Relaxed point defects in HfTi2N2 (Immm)

Each is one defect in a periodic cell, named by the atoms that it adds and removes. Nearby atoms may have rearranged, and its site needn't be the most stable one. Unless it was free, the lattice is the bulk crystal's, which may come from another functional.

One N vacancy (Hf15N29Ti30), relaxed in r2SCAN:
74
Lattice="0 0 -9.6087 -7.7939 -6.1604 4.8044 -7.7939 6.1604 -4.8044" pbc="T T T"
Ti -9.34 4.114 -12.609
Ti -6.235 4.143 -12.611
N -7.796 4.119 -11.196
Hf -9.358 4.102 -9.609
Hf -6.235 4.13 -9.62
N -10.883 0 -8.025
N -7.79 0 -8.026
N -4.681 0 -8.026
N -1.587 0 -8.025
N -7.79 4.107 -8.015
Ti -7.791 -2.057 -7.8
Ti -4.679 -2.057 -7.8
Ti -10.924 -2.046 -7.804
Ti -10.924 2.046 -7.804
Ti -7.791 2.057 -7.8
Ti -4.679 2.057 -7.8
Ti -12.375 0 -6.562
Ti -9.341 0 -6.608
Ti -6.235 0 -6.617
Ti -3.129 0 -6.608
Ti -0.095 0 -6.562
Ti -9.355 4.103 -6.613
Ti -6.235 4.114 -6.596
N -9.347 -2.053 -6.395
N -6.235 -2.055 -6.394
N -3.123 -2.053 -6.395
N -12.468 -2.041 -6.392
N -12.468 2.041 -6.392
N -9.347 2.053 -6.395
N -6.235 2.055 -6.394
N -3.123 2.053 -6.395
Hf -10.906 -2.058 -4.805
Hf -7.794 -2.04 -4.807
Hf -4.676 -2.04 -4.807
Hf -7.794 2.04 -4.807
Hf -4.676 2.04 -4.807
Hf -10.906 2.058 -4.805
N -12.474 -2.054 -3.211
N -9.348 -2.053 -3.215
N -6.235 -2.072 -3.22
N -3.122 -2.053 -3.215
N -12.474 2.054 -3.211
N -9.348 2.053 -3.215
N -6.235 2.072 -3.22
N -3.122 2.053 -3.215
Ti -9.34 -4.114 -3
Ti -6.235 -4.143 -3.003
Ti -12.468 0 -2.987
Ti -9.347 0 -2.989
Ti -6.235 0 -2.992
Ti -3.123 0 -2.989
Ti -0.002 0 -2.987
Ti -10.909 -2.058 -1.809
Ti -7.783 -2.068 -1.816
Ti -4.687 -2.068 -1.816
Ti -10.909 2.058 -1.809
Ti -7.783 2.068 -1.816
Ti -4.687 2.068 -1.816
N -7.796 -4.119 -1.587
N -14.029 0 -1.581
N -10.902 0 -1.581
N -7.792 0 -1.585
N -4.678 0 -1.585
N -1.568 0 -1.581
Hf -9.358 -4.102 0
Hf -6.235 -4.13 -0.011
Hf -12.443 0 -0.012
Hf -9.344 0 0
Hf -6.235 0 -0.006
Hf -3.126 0 0
Hf -0.027 0 -0.012
N -7.79 -4.107 1.593
Ti -9.355 -4.103 2.996
Ti -6.235 -4.114 3.013
